Relaxed structures from a DFT study of interstitial H near the interface of SiO2 on the polar faces of 4H-SiC

They can include metastable forms and reference structures, such as a clean host or a free molecule. Learned potentials proposed many of the starting structures, and made any amorphous part.

A periodic cell (C91H9O63Si120, net moment 1 μB), relaxed in r2SCAN:
283
Lattice="11.0972 0 0 -0.4268 11.089 0 -0.8096 0.6209 25.9901" pbc="T T T"
C 4.051 4.65 0.5
C 4.923 1.649 0.644
C 3.162 7.64 0.622
C 7.952 1.056 0.733
C 0.963 5.316 0.724
C 6.149 6.878 0.696
C 8.267 9.042 0.697
C 10.841 0.127 0.758
C 1.877 2.397 0.755
C 10.004 3.066 0.781
C 7.024 3.905 0.773
C 9.175 6.081 0.81
C 0.174 8.304 0.798
C 5.295 9.831 0.779
C 2.308 10.575 0.753
Si 3.617 2.914 1.23
Si 2.745 5.868 1.167
Si 6.587 2.19 1.344
Si 5.729 5.145 1.289
Si 7.845 7.336 1.347
Si 4.869 8.1 1.329
Si 1.887 8.833 1.337
Si 7.025 10.336 1.267
Si 1.45 0.676 1.373
Si 0.596 3.594 1.38
Si 8.729 4.332 1.387
Si -0.234 6.6 1.431
Si 9.973 9.514 1.372
Si 4.025 11.057 1.357
Si 9.624 1.38 1.491
C 2.742 5.858 3.124
C 6.587 2.167 3.232
C 3.611 2.914 3.159
C 5.721 5.127 3.191
C 7.867 7.333 3.231
C 4.87 8.086 3.214
C 1.897 8.82 3.226
C 7.026 10.327 3.19
C 4.027 11.051 3.236
C 1.459 0.684 3.254
C 9.593 1.404 3.327
C 0.609 3.624 3.259
C 8.727 4.371 3.261
C -0.23 6.586 3.285
C 9.991 9.536 3.255
Si 5.302 3.402 3.839
Si 2.33 4.14 3.82
Si 4.441 6.355 3.821
Si 1.487 7.087 3.848
Si 6.585 8.586 3.834
Si 6.163 0.446 3.858
Si 3.176 1.194 3.85
Si 0.201 1.911 3.918
Si 8.29 2.648 3.89
Si 10.436 4.859 3.892
Si 7.43 5.609 3.854
Si 9.573 7.819 3.885
Si 3.598 9.322 3.86
Si 0.611 10.041 3.873
Si 8.719 10.768 3.897
C 5.306 3.397 5.741
C 2.331 4.139 5.735
C 7.435 5.611 5.748
C 4.447 6.357 5.728
C 1.482 7.088 5.746
C 6.585 8.581 5.735
C 6.163 0.437 5.752
C 3.177 1.188 5.752
C 0.193 1.914 5.794
C 8.29 2.65 5.773
C 10.433 4.865 5.773
C 9.577 7.823 5.768
C 3.599 9.32 5.755
C 0.615 10.045 5.767
C 8.719 10.775 5.78
Si 1.476 0.683 6.397
Si 9.573 1.417 6.395
Si 6.579 2.159 6.383
Si 3.605 2.907 6.382
Si 0.627 3.643 6.39
Si 8.719 4.378 6.382
Si 5.724 5.124 6.366
Si 2.753 5.86 6.378
Si -0.228 6.594 6.377
Si 7.86 7.341 6.368
Si 4.877 8.084 6.366
Si 1.899 8.814 6.385
Si 10.006 9.548 6.394
Si 7.008 10.297 6.391
Si 4.03 11.044 6.386
C 7.86 7.347 8.248
C 1.476 0.685 8.283
C 9.573 1.42 8.274
C 6.578 2.154 8.271
C 3.608 2.9 8.279
C 0.627 3.643 8.276
C 8.722 4.378 8.262
C 5.723 5.125 8.254
C 2.749 5.859 8.273
C -0.228 6.596 8.257
C 4.878 8.084 8.258
C 1.898 8.813 8.276
C 10.009 9.553 8.276
C 7.007 10.302 8.279
C 4.03 11.042 8.284
Si 7.867 0.939 8.918
Si 4.881 1.672 8.943
Si 1.906 2.414 8.918
Si 10.015 3.141 8.893
Si 6.999 3.881 8.871
Si 4.02 4.624 8.909
Si 1.044 5.365 8.914
Si 9.152 6.119 8.86
Si 6.154 6.853 8.884
Si 3.181 7.583 8.911
Si 0.19 8.314 8.905
Si 8.293 9.072 8.893
Si 5.303 9.804 8.916
Si 2.327 10.539 8.912
Si -0.665 11.283 8.903
C 6.991 3.878 10.74
C 9.146 6.126 10.726
C 7.874 0.944 10.824
C 1.91 2.416 10.816
C 10.016 3.141 10.781
C 4.016 4.625 10.807
C 1.042 5.36 10.819
C 6.151 6.857 10.773
C 3.184 7.585 10.815
C 0.186 8.303 10.8
C 8.293 9.082 10.777
C 5.304 9.805 10.819
C 2.327 10.537 10.8
C -0.662 11.287 10.789
C 4.886 1.672 10.879
Si 8.704 4.395 11.282
Si 1.475 0.686 11.407
Si 9.59 1.426 11.448
Si 0.619 3.631 11.447
Si 5.734 5.121 11.372
Si 2.751 5.863 11.449
Si -0.264 6.567 11.427
Si 7.865 7.351 11.365
Si 1.891 8.814 11.421
Si 10.011 9.558 11.394
Si 7.013 10.306 11.434
Si 6.615 2.182 11.479
Si 3.599 2.917 11.499
Si 4.889 8.084 11.457
Si 4.019 11.016 11.481
C 8.673 4.419 13.076
C 5.741 5.124 13.225
C 7.869 7.362 13.228
C 1.487 0.681 13.263
C -0.289 6.523 13.345
C 1.874 8.81 13.294
C 10.018 9.555 13.265
C 7.012 10.315 13.322
C 9.612 1.421 13.38
C 6.647 2.192 13.427
C 0.615 3.611 13.355
C 2.759 5.88 13.354
C 4.9 8.083 13.399
C 4.019 10.998 13.402
C 3.6 2.935 13.466
Si 7.457 5.629 13.793
Si 9.576 7.817 13.848
Si 10.296 4.732 13.922
Si 4.508 6.331 13.913
Si 1.413 7.093 13.911
Si 6.637 8.581 13.949
Si 0.617 10.053 13.887
Si 8.734 10.774 13.917
Si 6.163 0.448 13.976
Si 3.168 1.161 13.964
Si 0.237 1.875 13.982
Si 8.44 2.799 13.964
Si 5.365 3.445 13.963
Si 2.26 4.204 14.03
Si 3.547 9.238 14.037
C 9.443 3.743 15.328
H 7.527 5.598 15.276
H 1.273 7.181 15.358
O 4.745 6.188 15.543
O 9.494 7.946 15.479
O 0.673 10.214 15.535
O 6.043 0.428 15.592
O 2.963 1.034 15.596
O 0.435 1.656 15.644
O 5.553 3.673 15.588
O 1.973 4.496 15.645
O 6.958 8.6 15.583
O 8.73 10.531 15.554
O 3.322 8.956 15.657
Si 8.457 9.024 16.127
Si 1.535 0.549 16.22
H 9.426 3.834 16.405
Si 5.186 4.955 16.513
H 10.362 1.735 17.09
Si 2.393 5.137 17.086
O 2.435 6.755 17.103
Si 3.071 8.252 17.115
Si 6.2 0.749 17.153
O 7.424 1.787 17.323
O 3.874 4.565 17.382
O 4.861 1.46 17.743
O 6.248 5.332 17.665
O 8.724 8.97 17.696
O 1.647 0.426 17.823
O 4.532 8.182 17.791
O 6.062 10.412 17.878
O 9.992 1.534 17.961
O 2.083 9.114 18.069
O 1.495 4.584 18.315
Si 8.579 2.154 18.393
O 8.693 3.778 18.531
Si 5.562 9.071 18.647
O 8.932 6.49 18.698
Si 8.375 7.998 18.937
Si 1.471 10.338 18.939
Si 4.543 2.227 19.141
O 6.764 8.075 19.061
O 2.98 2.612 19.284
Si 5.858 5.059 19.255
O 5.479 3.496 19.395
Si 8.676 5.089 19.487
Si 1.869 3.716 19.648
O 0.054 10.034 19.643
H 4.798 5.937 19.74
O 8.135 1.453 19.783
O 4.831 9.559 19.99
O 7.203 5.25 20.14
O 0.509 3.016 20.188
O 2.493 10.687 20.169
O 4.963 1.175 20.288
O 9.042 8.601 20.266
O 9.779 4.883 20.645
Si 4.046 10.78 20.673
Si 10.082 9.707 20.811
O 2.419 4.668 20.871
Si 8.655 1.176 21.282
Si -0.532 3.618 21.29
O 9.241 10.998 21.31
O 9.51 2.487 21.724
O 1.042 6.716 21.748
O -0.238 9.044 22.07
O 7.34 0.944 22.219
Si 1.64 5.264 22.169
O 4.506 10.687 22.225
O 0.397 4.236 22.49
Si 0.187 7.656 22.753
Si 5.61 11.537 23.071
O 9.958 6.814 23.2
O 2.522 5.526 23.503
O 5.211 1.586 23.836
O 1.135 7.933 24.043
O 8.825 4.478 24.097
O 4.099 3.717 24.222
O 9.759 2.05 24.315
O 5.071 6.006 24.308
O 3.929 8.199 24.266
O 6.671 8.26 24.276
O 2.379 10.133 24.331
O 8.697 10.394 24.33
O 6.147 10.664 24.308
O -0.01 11.252 24.33
O 2.611 1.601 24.365
Si 9.583 5.895 24.469
Si 3.669 5.193 24.603
Si 4.064 2.221 24.751
Si 5.313 7.529 24.817
Si 2.433 8.577 24.763
Si 7.307 9.686 24.834
Si 1.49 11.335 24.901
Si 9.623 11.643 24.884
Si 8.79 3.139 25.043
O 7.439 2.156 25.323
O -0.1 5.681 25.283
O 8.541 6.781 25.352
H 0.985 3.031 25.65
H 6.247 4.513 25.669
H -0.657 8.877 25.693
H 4.454 10.462 25.677

A periodic cell (C91H9O63Si120, charge +1), relaxed in r2SCAN:
283
Lattice="11.0972 0 0 -0.4268 11.089 0 -0.8096 0.6209 25.9901" pbc="T T T"
C 4.056 4.646 0.505
C 4.929 1.645 0.649
C 3.167 7.635 0.628
C 7.958 1.051 0.74
C 0.968 5.312 0.73
C 6.155 6.872 0.702
C 8.271 9.038 0.702
C 10.847 0.122 0.764
C 1.882 2.393 0.762
C 10.01 3.062 0.788
C 7.03 3.9 0.781
C 9.18 6.077 0.817
C 0.179 8.299 0.806
C 5.302 9.825 0.785
C 2.315 10.57 0.759
Si 3.623 2.91 1.232
Si 2.751 5.863 1.17
Si 6.593 2.185 1.348
Si 5.735 5.14 1.292
Si 4.875 8.094 1.332
Si 1.893 8.828 1.34
Si 7.031 10.331 1.271
Si 1.455 0.671 1.376
Si 0.601 3.589 1.383
Si 8.735 4.327 1.392
Si -0.229 6.595 1.436
Si 7.85 7.331 1.35
Si 9.978 9.51 1.375
Si 4.031 11.053 1.359
Si 9.63 1.375 1.495
C 2.748 5.852 3.133
C 6.593 2.162 3.24
C 3.617 2.909 3.167
C 5.727 5.121 3.2
C 7.873 7.327 3.239
C 4.877 8.08 3.222
C 1.903 8.813 3.233
C 7.032 10.321 3.199
C 4.034 11.045 3.242
C 1.465 0.679 3.261
C 9.599 1.399 3.335
C 0.615 3.619 3.267
C 8.733 4.366 3.27
C -0.225 6.58 3.294
C 9.996 9.53 3.262
Si 5.308 3.397 3.842
Si 2.335 4.134 3.823
Si 4.448 6.348 3.825
Si 6.592 8.579 3.838
Si 6.169 0.441 3.861
Si 3.183 1.188 3.85
Si 0.207 1.906 3.92
Si 8.296 2.643 3.895
Si 10.441 4.853 3.897
Si 7.436 5.603 3.859
Si 1.492 7.08 3.852
Si 9.579 7.812 3.888
Si 3.605 9.316 3.861
Si 0.617 10.035 3.873
Si 8.725 10.763 3.9
C 2.335 4.132 5.744
C 4.455 6.347 5.739
C 6.593 8.572 5.747
C 6.17 0.433 5.763
C 3.183 1.181 5.756
C 0.199 1.907 5.802
C 8.296 2.644 5.786
C 5.312 3.391 5.751
C 10.438 4.857 5.785
C 7.442 5.603 5.761
C 1.486 7.08 5.757
C 9.582 7.815 5.777
C 3.607 9.312 5.76
C 0.621 10.038 5.771
C 8.725 10.771 5.789
Si 1.482 0.676 6.393
Si 9.58 1.413 6.399
Si 6.585 2.156 6.39
Si 3.611 2.9 6.38
Si 0.631 3.635 6.394
Si 8.725 4.371 6.389
Si 5.733 5.115 6.374
Si 2.759 5.852 6.379
Si -0.226 6.586 6.383
Si 7.869 7.332 6.376
Si 4.884 8.076 6.366
Si 1.905 8.807 6.383
Si 10.012 9.541 6.392
Si 7.015 10.29 6.391
Si 4.036 11.037 6.384
C 1.483 0.676 8.284
C 9.581 1.416 8.289
C 6.586 2.154 8.292
C 3.613 2.893 8.281
C 0.629 3.633 8.291
C 8.729 4.369 8.283
C 5.736 5.113 8.276
C 2.756 5.851 8.28
C -0.229 6.585 8.277
C 7.871 7.333 8.269
C 4.884 8.076 8.264
C 1.904 8.805 8.28
C 10.015 9.545 8.278
C 7.013 10.293 8.284
C 4.036 11.034 8.287
Si 7.872 0.928 8.916
Si 4.883 1.664 8.938
Si 1.914 2.403 8.912
Si 10.016 3.138 8.908
Si 7.018 3.878 8.899
Si 4.026 4.615 8.908
Si 1.052 5.358 8.912
Si 9.154 6.098 8.887
Si 6.158 6.847 8.888
Si 3.186 7.576 8.909
Si 0.196 8.308 8.9
Si 8.3 9.065 8.89
Si 5.307 9.796 8.913
Si 2.333 10.53 8.907
Si -0.656 11.273 8.895
C 7.879 0.933 10.825
C 1.922 2.402 10.813
C 10.021 3.133 10.825
C 7.023 3.876 10.804
C 4.021 4.615 10.81
C 1.05 5.351 10.822
C 9.147 6.093 10.788
C 6.154 6.852 10.78
C 3.188 7.579 10.818
C 0.192 8.297 10.799
C 8.3 9.074 10.777
C 5.307 9.799 10.822
C 2.332 10.529 10.799
C -0.651 11.272 10.783
C 4.885 1.663 10.878
Si 1.483 0.675 11.401
Si 9.601 1.395 11.426
Si 0.646 3.617 11.43
Si 8.732 4.367 11.382
Si 5.731 5.123 11.375
Si 2.758 5.859 11.445
Si -0.246 6.57 11.413
Si 7.863 7.352 11.366
Si 1.898 8.809 11.419
Si 10.017 9.547 11.388
Si 7.014 10.294 11.429
Si 6.606 2.16 11.462
Si 3.606 2.91 11.497
Si 4.889 8.081 11.459
Si 4.02 11.006 11.479
C 5.715 5.131 13.224
C 7.861 7.386 13.223
C 1.488 0.677 13.259
C 0.646 3.593 13.336
C 8.645 4.438 13.304
C -0.274 6.544 13.339
C 1.875 8.812 13.294
C 10.023 9.542 13.26
C 7.008 10.315 13.319
C 9.626 1.383 13.356
C 6.616 2.168 13.412
C 2.752 5.88 13.352
C 4.895 8.085 13.404
C 4.011 10.991 13.403
C 3.607 2.93 13.473
Si 7.362 5.719 13.825
Si 8.372 2.626 13.881
Si 10.447 4.787 13.851
Si 4.485 6.34 13.92
Si 1.432 7.108 13.92
Si 9.568 7.822 13.854
Si 0.618 10.052 13.89
Si 8.735 10.74 13.912
Si 6.144 0.421 13.982
Si 3.166 1.155 13.972
Si 0.246 1.862 13.979
Si 5.359 3.451 13.969
Si 2.284 4.203 14.039
Si 6.625 8.595 13.956
Si 3.542 9.236 14.046
C 9.187 3.939 14.907
H 7.344 5.795 15.298
H 1.272 7.182 15.365
O 4.713 6.181 15.543
O 9.482 7.932 15.481
O 0.659 10.223 15.534
O 8.737 10.523 15.546
O 6.042 0.423 15.592
O 2.951 1.036 15.599
O 0.429 1.671 15.635
O 5.589 3.688 15.584
O 1.945 4.506 15.639
O 6.954 8.608 15.586
H 8.627 4.474 15.666
O 3.311 8.948 15.658
Si 8.454 9.023 16.139
Si 1.524 0.554 16.23
Si 5.175 4.957 16.518
H 10.405 1.809 17.103
Si 2.381 5.132 17.094
O 2.434 6.75 17.107
Si 3.068 8.251 17.127
Si 6.212 0.751 17.157
O 7.449 1.781 17.288
O 3.86 4.538 17.358
O 4.877 1.474 17.733
O 6.234 5.348 17.661
O 8.728 8.982 17.7
O 1.638 0.429 17.826
O 4.534 8.185 17.787
O 10.008 1.555 17.947
O 6.069 10.412 17.877
O 2.078 9.12 18.067
O 1.488 4.572 18.316
Si 8.594 2.181 18.367
O 8.698 3.809 18.441
O 8.941 6.502 18.669
Si 5.564 9.072 18.651
Si 8.379 8.002 18.941
Si 1.467 10.34 18.948
Si 4.553 2.229 19.139
O 6.767 8.074 19.053
O 2.992 2.615 19.278
Si 5.872 5.062 19.261
O 5.489 3.501 19.384
Si 8.699 5.09 19.444
O 0.051 10.031 19.646
Si 1.874 3.709 19.655
O 8.144 1.503 19.765
H 4.814 5.938 19.755
O 4.828 9.557 19.988
O 7.232 5.244 20.116
O 0.526 2.993 20.196
O 2.495 10.693 20.167
O 4.975 1.171 20.275
O 9.044 8.596 20.27
O 9.803 4.864 20.593
Si 4.048 10.782 20.675
Si 10.078 9.71 20.817
O 2.419 4.675 20.866
Si 8.652 1.192 21.268
Si -0.523 3.613 21.283
O 9.228 11.005 21.285
O 9.513 2.493 21.727
O 1.046 6.727 21.749
O -0.245 9.05 22.077
O 7.335 0.952 22.199
Si 1.641 5.274 22.168
O 4.507 10.692 22.224
O 0.395 4.247 22.481
Si 0.187 7.661 22.759
Si 5.616 11.541 23.069
O 9.962 6.812 23.205
O 2.525 5.527 23.502
O 5.219 1.586 23.839
O 1.137 7.937 24.048
O 8.831 4.475 24.104
O 4.099 3.714 24.225
O 9.764 2.047 24.319
O 5.076 6.001 24.313
O 3.933 8.193 24.271
O 6.676 8.257 24.282
O 2.389 10.131 24.338
O 8.706 10.389 24.334
O 6.158 10.664 24.3
O -0.004 11.248 24.335
O 2.616 1.598 24.371
Si 9.589 5.893 24.474
Si 3.671 5.191 24.603
Si 4.07 2.219 24.753
Si 5.318 7.524 24.821
Si 2.439 8.574 24.766
Si 7.313 9.683 24.835
Si 1.496 11.331 24.905
Si 9.629 11.639 24.887
Si 8.796 3.136 25.047
O 7.445 2.15 25.331
O -0.094 5.678 25.29
O 8.549 6.779 25.36
H 0.991 3.027 25.656
H 6.253 4.509 25.676
H -0.651 8.871 25.7
H 4.462 10.456 25.682

A periodic cell (C91H9O63Si120, charge -1), relaxed in r2SCAN:
283
Lattice="11.0972 0 0 -0.4268 11.089 0 -0.8096 0.6209 25.9901" pbc="T T T"
C 4.045 4.656 0.498
C 4.919 1.654 0.642
C 3.155 7.646 0.622
C 7.945 1.062 0.734
C 0.957 5.321 0.725
C 6.143 6.884 0.696
C 8.262 9.047 0.701
C 10.835 0.132 0.759
C 1.871 2.403 0.754
C 9.998 3.072 0.781
C 7.018 3.911 0.773
C 9.169 6.087 0.809
C 0.168 8.309 0.798
C 5.289 9.836 0.779
C 2.303 10.581 0.752
Si 3.611 2.919 1.23
Si 2.739 5.873 1.169
Si 6.581 2.196 1.348
Si 5.723 5.151 1.291
Si 4.862 8.106 1.331
Si 1.88 8.839 1.339
Si 7.018 10.342 1.27
Si 1.444 0.683 1.376
Si 0.59 3.599 1.382
Si 8.722 4.338 1.389
Si -0.24 6.605 1.433
Si 7.839 7.341 1.351
Si 9.968 9.52 1.376
Si 4.019 11.063 1.359
Si 9.618 1.386 1.493
C 2.735 5.864 3.123
C 6.58 2.174 3.232
C 3.605 2.921 3.157
C 5.714 5.133 3.19
C 7.86 7.339 3.23
C 4.863 8.093 3.213
C 1.89 8.826 3.225
C 7.019 10.334 3.189
C 4.02 11.058 3.235
C 1.453 0.691 3.253
C 9.586 1.41 3.326
C 0.602 3.631 3.258
C 8.72 4.378 3.26
C -0.237 6.593 3.284
C 9.984 9.543 3.255
Si 5.295 3.409 3.843
Si 2.323 4.146 3.823
Si 4.434 6.362 3.825
Si 6.577 8.592 3.838
Si 6.155 0.452 3.862
Si 3.17 1.2 3.854
Si 0.194 1.918 3.922
Si 8.284 2.655 3.894
Si 10.429 4.865 3.895
Si 7.423 5.615 3.857
Si 1.48 7.094 3.852
Si 9.566 7.826 3.889
Si 3.591 9.329 3.864
Si 0.604 10.048 3.878
Si 8.712 10.775 3.901
C 5.298 3.404 5.739
C 2.324 4.147 5.733
C 7.427 5.618 5.746
C 4.44 6.364 5.726
C 1.475 7.097 5.745
C 6.577 8.587 5.734
C 6.154 0.444 5.752
C 3.169 1.196 5.751
C 0.185 1.921 5.792
C 8.282 2.656 5.772
C 10.426 4.872 5.772
C 9.569 7.83 5.767
C 3.591 9.327 5.754
C 0.607 10.052 5.766
C 8.71 10.782 5.779
Si 1.467 0.691 6.402
Si 9.566 1.424 6.402
Si 6.571 2.166 6.388
Si 3.597 2.914 6.387
Si 0.619 3.65 6.397
Si 8.712 4.385 6.388
Si 5.716 5.131 6.371
Si 2.746 5.867 6.383
Si -0.237 6.601 6.382
Si 7.852 7.348 6.373
Si 4.869 8.091 6.371
Si 1.891 8.823 6.393
Si 9.997 9.556 6.4
Si 7 10.303 6.396
Si 4.02 11.051 6.394
C 7.852 7.354 8.247
C 1.467 0.693 8.279
C 9.565 1.426 8.273
C 6.569 2.162 8.268
C 3.599 2.908 8.276
C 0.62 3.65 8.274
C 8.714 4.385 8.26
C 5.715 5.132 8.253
C 2.742 5.869 8.27
C -0.237 6.605 8.254
C 4.869 8.091 8.257
C 1.889 8.824 8.278
C 10 9.561 8.274
C 6.998 10.308 8.277
C 4.018 11.049 8.286
Si 7.858 0.946 8.922
Si 4.871 1.68 8.949
Si 1.897 2.417 8.927
Si 10.008 3.148 8.902
Si 6.992 3.888 8.877
Si 4.012 4.632 8.914
Si 1.036 5.375 8.917
Si 9.144 6.125 8.866
Si 6.145 6.86 8.889
Si 3.171 7.593 8.917
Si 0.181 8.323 8.912
Si 8.284 9.079 8.899
Si 5.292 9.812 8.921
Si 2.312 10.553 8.93
Si -0.67 11.291 8.913
C 6.984 3.884 10.739
C 9.138 6.132 10.725
C 7.862 0.95 10.814
C 1.903 2.42 10.811
C 10.011 3.146 10.779
C 4.007 4.633 10.806
C 1.036 5.373 10.808
C 6.142 6.864 10.773
C 3.174 7.598 10.815
C 0.177 8.313 10.798
C 8.284 9.088 10.778
C 5.291 9.813 10.817
C 2.304 10.557 10.815
C -0.669 11.294 10.786
C 4.875 1.679 10.873
Si 8.699 4.398 11.295
Si 0.621 3.637 11.449
Si 5.728 5.126 11.377
Si -0.27 6.576 11.431
Si 7.859 7.356 11.372
Si 1.879 8.83 11.431
Si 10.005 9.57 11.402
Si 7.002 10.314 11.434
Si 1.445 0.713 11.473
Si 9.584 1.425 11.455
Si 6.604 2.185 11.482
Si 3.586 2.921 11.502
Si 2.74 5.874 11.451
Si 4.879 8.093 11.461
Si 4.002 11.025 11.488
C 8.669 4.421 13.083
C 5.738 5.129 13.227
C 7.861 7.365 13.231
C 1.422 0.741 13.325
C 9.566 1.4 13.336
C 0.64 3.661 13.307
C -0.298 6.542 13.336
C 1.86 8.828 13.298
C 10.009 9.564 13.267
C 6.993 10.315 13.316
C 6.625 2.196 13.413
C 2.757 5.9 13.352
C 4.891 8.09 13.401
C 3.999 11.008 13.4
C 3.591 2.943 13.46
Si 7.463 5.622 13.798
Si 9.573 7.828 13.842
Si 10.307 4.724 13.926
Si 4.504 6.337 13.911
Si 1.399 7.109 13.906
Si 6.629 8.586 13.945
Si 0.604 10.1 13.896
Si 8.72 10.785 13.896
Si 6.145 0.457 13.963
Si 3.119 1.171 13.963
Si 8.445 2.786 13.972
Si 5.353 3.442 13.95
Si 2.254 4.213 14
Si 3.533 9.249 14.035
Si 0.021 2.087 14.215
C 9.757 3.428 15.195
H 7.536 5.585 15.281
H 1.264 7.181 15.356
O 4.745 6.184 15.543
O 9.489 7.953 15.475
O 8.721 10.543 15.541
O 6.047 0.423 15.585
O 3.008 1.008 15.606
O 5.546 3.663 15.58
O 1.991 4.477 15.631
O 6.953 8.608 15.582
O 0.707 10.172 15.556
O 3.329 8.948 15.662
O 0.478 1.598 15.789
Si 8.457 9.038 16.112
Si 1.596 0.498 16.242
H 9.854 3.436 16.27
Si 5.19 4.944 16.501
Si 6.217 0.739 17.139
Si 2.403 5.113 17.068
O 2.447 6.73 17.093
Si 3.083 8.225 17.108
H 10.455 1.622 17.18
O 7.449 1.764 17.315
O 3.886 4.554 17.387
O 6.258 5.314 17.655
O 8.73 8.981 17.685
O 4.887 1.451 17.752
O 4.546 8.161 17.79
O 6.072 10.399 17.87
O 1.309 11.463 17.85
O 10.009 1.468 18.032
O 2.103 9.05 18.107
O 1.507 4.564 18.306
Si 8.602 2.141 18.38
O 8.733 3.766 18.489
Si 5.58 9.054 18.632
O 8.959 6.487 18.671
Si 8.393 7.991 18.911
O 6.782 8.055 19.044
Si 1.508 10.289 18.96
Si 4.565 2.213 19.146
Si 5.882 5.041 19.243
O 3.005 2.605 19.299
O 5.499 3.482 19.409
Si 8.708 5.075 19.441
Si 1.888 3.708 19.64
H 4.832 5.922 19.746
O 0.078 10.012 19.656
O 8.112 1.49 19.788
O 4.871 9.542 19.99
O 7.239 5.231 20.111
O 0.538 2.999 20.193
O 2.517 10.629 20.206
O 4.968 1.156 20.297
O 9.054 8.587 20.251
O 9.804 4.871 20.611
Si 4.074 10.752 20.677
Si 10.082 9.701 20.8
O 2.422 4.677 20.863
Si 8.657 1.184 21.268
Si -0.517 3.611 21.273
O 9.232 10.993 21.283
O 9.53 2.481 21.722
O 1.041 6.725 21.749
O -0.258 9.047 22.08
O 7.355 0.953 22.229
Si 1.64 5.269 22.159
O 4.539 10.664 22.231
O 0.399 4.24 22.481
Si 0.179 7.659 22.752
Si 5.622 11.542 23.071
O 9.953 6.812 23.199
O 2.521 5.528 23.497
O 5.203 1.587 23.823
O 1.128 7.937 24.044
O 8.816 4.482 24.098
O 4.102 3.722 24.223
O 9.749 2.054 24.317
O 5.066 6.014 24.306
O 3.92 8.204 24.267
O 6.661 8.273 24.276
O 2.37 10.138 24.33
O 8.699 10.394 24.333
O 6.153 10.684 24.323
O -0.014 11.264 24.329
O 2.609 1.607 24.364
Si 9.577 5.898 24.469
Si 3.664 5.199 24.601
Si 4.064 2.225 24.748
Si 5.306 7.537 24.819
Si 2.425 8.582 24.764
Si 7.305 9.693 24.84
Si 1.485 11.342 24.902
Si 9.618 11.648 24.886
Si 8.782 3.144 25.045
O 7.427 2.167 25.324
O -0.107 5.686 25.283
O 8.534 6.786 25.349
H 0.978 3.037 25.649
H 6.24 4.518 25.669
H -0.663 8.884 25.693
H 4.448 10.468 25.676
